Relaxed structures: Fm-3m TiN(100) on Fm-3m ZrO2(111)

6 cells of TiN(100) on 5 of ZrO2(111), with [01-1] along [1-21]; the film is strained by +4.0% and +0.0% in the plane and −0.6% along its normal. The learned potential PET-MAD placed the film on the substrate, for up to three pairs of terminations. DFT then relaxed up to 6 Å on each side of the interface, with the rest of the substrate held and the rest of the film rigid, and the same atoms of each slab alone.

The interface (36 N, 70 O, 36 Ti and 35 Zr atoms), relaxed in r2SCAN+rVV10:
177
Lattice="0 6.2226 0 -8.9815 -3.1113 0 0 0 44.8" pbc="T T F"
O -8.979 -1.037 6.523
O -5.386 -1.037 6.523
O -7.182 2.074 6.523
O -3.59 2.074 6.523
O -1.793 5.186 6.523
Zr -7.187 -0.008 7.317
Zr -3.594 -0.008 7.317
Zr -5.391 3.103 7.317
Zr -1.798 3.103 7.317
Zr -0.002 6.214 7.317
O -7.183 -2.076 8.057
O -8.979 1.035 8.057
O -5.387 1.035 8.057
O -1.794 1.035 8.057
O -3.591 4.146 8.057
O -7.184 -0.002 9.465
O -3.592 -0.002 9.465
O -5.388 3.109 9.465
O -1.796 3.109 9.465
O 0.001 6.22 9.465
Zr -7.19 -2.076 10.211
Zr -5.393 1.035 10.211
Zr -1.801 1.035 10.211
Zr -3.597 4.146 10.211
Zr -0.004 4.146 10.211
O -5.388 -1.039 10.94
O -7.184 2.072 10.94
O -3.592 2.072 10.94
O 0.001 2.073 10.94
O -1.796 5.184 10.94
O -7.185 -2.074 12.409
O -5.389 1.037 12.409
O -1.796 1.037 12.409
O -3.593 4.148 12.409
O 0 4.148 12.409
Zr -5.389 -1.037 13.143
Zr -7.185 2.074 13.143
Zr -3.593 2.074 13.143
Zr 0 2.074 13.143
Zr -1.796 5.186 13.143
O -7.185 0 13.876
O -3.593 0 13.876
O 0 0 13.876
O -5.389 3.111 13.876
O -1.796 3.111 13.876
O -5.389 -1.037 15.343
O -7.185 2.074 15.343
O -3.593 2.074 15.343
O 0 2.074 15.343
O -1.796 5.186 15.343
Zr -7.185 0 16.076
Zr -3.593 0 16.076
Zr 0 0 16.076
Zr -5.389 3.111 16.076
Zr -1.796 3.111 16.076
O -7.185 -2.074 16.809
O -5.389 1.037 16.809
O -1.796 1.037 16.809
O -3.593 4.148 16.809
O 0 4.148 16.809
O -7.185 0 18.276
O -3.593 0 18.276
O 0 0 18.276
O -5.389 3.111 18.276
O -1.796 3.111 18.276
Zr -7.185 -2.074 19.009
Zr -5.389 1.037 19.009
Zr -1.796 1.037 19.009
Zr -3.593 4.148 19.009
Zr 0 4.148 19.009
O -5.389 -1.037 19.743
O -7.185 2.074 19.743
O -3.593 2.074 19.743
O 0 2.074 19.743
O -1.796 5.186 19.743
O -7.196 -2.092 21.166
O -5.428 1.048 21.233
O -0.05 4.216 21.191
O -1.818 1.062 21.264
O -3.336 3.989 21.32
Zr -8.968 -0.985 21.866
Zr -3.668 1.997 21.909
Zr -5.543 -1.004 22.032
Zr -7.214 2.078 21.98
Zr -1.793 5.204 22.016
O -3.671 -0.089 22.621
O -5.408 3.14 22.633
O -8.911 -2.98 22.742
O -7.292 -0.028 22.667
O -1.256 3.07 23.18
O -3.537 2.085 23.972
O -5.464 -0.997 24.109
O -7.144 2.144 24.14
O -1.797 5.487 24.135
Zr -3.697 -0.066 24.798
Zr -8.923 2.838 24.821
Zr -5.271 3.038 24.78
Zr -1.801 2.894 25.253
O -8.96 -1.499 25.445
Zr -7.141 -0.187 25.556
O -3.444 4.172 25.64
O -5.45 1.113 25.716
O -0.015 4.126 25.734
O -6.422 -2.084 25.975
O -2.599 1.16 25.952
N -7.424 -0.285 27.685
N -1.487 2.826 27.716
N -4.447 -0.352 27.84
N -1.455 -0.349 27.826
Ti -5.976 -1.962 27.919
Ti -2.926 1.193 27.909
Ti 0 1.229 27.883
Ti -5.847 1.252 27.888
N -7.485 2.746 27.853
N -4.467 2.787 27.861
Ti -3.041 4.347 27.891
Ti -0.001 4.417 27.873
N -8.95 -1.869 29.888
N -5.963 -1.888 29.928
Ti -7.433 -0.311 29.871
Ti -4.436 -0.317 29.939
Ti -1.442 -0.323 29.929
N -8.966 1.217 29.893
N -5.958 1.219 29.919
N -2.961 1.225 29.929
Ti -7.482 2.764 29.93
Ti -4.501 2.759 29.946
Ti -1.493 2.778 29.898
N -2.974 4.333 29.906
Ti -8.966 -1.878 31.973
Ti -5.981 -1.885 31.989
N -7.462 -0.332 32.005
N -4.466 -0.339 32.032
N -1.471 -0.333 32.026
Ti -8.947 1.216 31.984
Ti -5.96 1.218 31.993
Ti -2.962 1.227 31.99
N -7.461 2.782 32.026
N -4.464 2.784 32.035
N -1.471 2.787 32.013
Ti -2.962 4.34 31.99
N -8.955 -1.886 34.084
N -5.962 -1.886 34.084
Ti -7.461 -0.33 34.108
Ti -4.467 -0.33 34.108
Ti -1.473 -0.33 34.108
N -8.955 1.225 34.084
N -5.962 1.225 34.084
N -2.968 1.225 34.084
Ti -7.461 2.781 34.108
Ti -4.467 2.781 34.108
Ti -1.473 2.781 34.108
N -2.968 4.336 34.084
Ti -8.957 -1.887 36.178
Ti -5.963 -1.887 36.178
N -7.458 -0.331 36.197
N -4.464 -0.331 36.197
N -1.471 -0.331 36.197
Ti -8.957 1.224 36.178
Ti -5.963 1.224 36.178
Ti -2.969 1.224 36.178
N -7.458 2.78 36.197
N -4.464 2.78 36.197
N -1.471 2.78 36.197
Ti -2.969 4.335 36.178
Ti -7.458 -0.332 38.159
Ti -4.464 -0.332 38.159
Ti -1.471 -0.332 38.159
Ti -7.458 2.779 38.159
Ti -4.464 2.779 38.159
Ti -1.471 2.779 38.159
N -8.953 -1.886 38.32
N -5.96 -1.886 38.32
N -8.953 1.226 38.32
N -5.96 1.226 38.32
N -2.966 1.226 38.32
N -2.966 4.337 38.32

The strained slab of Fm-3m TiN(100) alone (36 N and 36 Ti atoms), relaxed in r2SCAN+rVV10:
72
Lattice="0 6.2226 0 -8.9815 -3.1113 0 0 0 24" pbc="T T F"
N -7.481 -0.309 6.738
N -4.487 -0.309 6.738
N -1.493 -0.308 6.738
N -7.481 2.803 6.738
N -4.487 2.802 6.738
N -1.493 2.802 6.738
Ti -8.978 -1.865 6.893
Ti -5.985 -1.865 6.893
Ti -8.978 1.246 6.893
Ti -5.984 1.246 6.893
Ti -2.99 1.246 6.893
Ti -2.99 4.358 6.893
N -8.978 -1.865 8.852
N -5.985 -1.865 8.852
Ti -7.48 -0.307 8.891
Ti -4.487 -0.309 8.89
Ti -1.494 -0.311 8.89
N -8.978 1.247 8.852
N -5.983 1.247 8.852
N -2.989 1.247 8.852
Ti -7.481 2.8 8.89
Ti -4.487 2.803 8.89
Ti -1.493 2.805 8.891
N -2.991 4.358 8.852
Ti -8.978 -1.864 10.942
Ti -5.984 -1.864 10.942
Ti -8.978 1.247 10.942
Ti -5.985 1.247 10.942
Ti -2.99 1.247 10.942
Ti -2.989 4.359 10.942
N -7.481 -0.309 10.982
N -4.487 -0.309 10.982
N -1.493 -0.308 10.982
N -7.481 2.803 10.982
N -4.487 2.802 10.982
N -1.494 2.802 10.982
N -8.976 -1.865 13.037
N -5.983 -1.865 13.037
N -8.976 1.247 13.037
N -5.983 1.247 13.037
N -2.989 1.247 13.037
N -2.989 4.358 13.037
Ti -7.482 -0.308 13.061
Ti -4.488 -0.308 13.061
Ti -1.494 -0.308 13.061
Ti -7.482 2.803 13.061
Ti -4.488 2.803 13.061
Ti -1.494 2.803 13.061
Ti -8.978 -1.865 15.131
Ti -5.984 -1.865 15.131
Ti -8.978 1.246 15.131
Ti -5.984 1.246 15.131
Ti -2.99 1.246 15.131
Ti -2.99 4.357 15.131
N -7.479 -0.31 15.15
N -4.486 -0.309 15.15
N -1.492 -0.309 15.15
N -7.479 2.802 15.15
N -4.486 2.802 15.15
N -1.492 2.802 15.15
Ti -7.479 -0.31 17.112
Ti -4.486 -0.31 17.112
Ti -1.492 -0.31 17.112
Ti -7.479 2.801 17.112
Ti -4.486 2.801 17.112
Ti -1.492 2.801 17.112
N -8.975 -1.864 17.273
N -5.981 -1.864 17.273
N -8.975 1.248 17.273
N -5.981 1.248 17.273
N -2.987 1.247 17.273
N -2.987 4.359 17.273
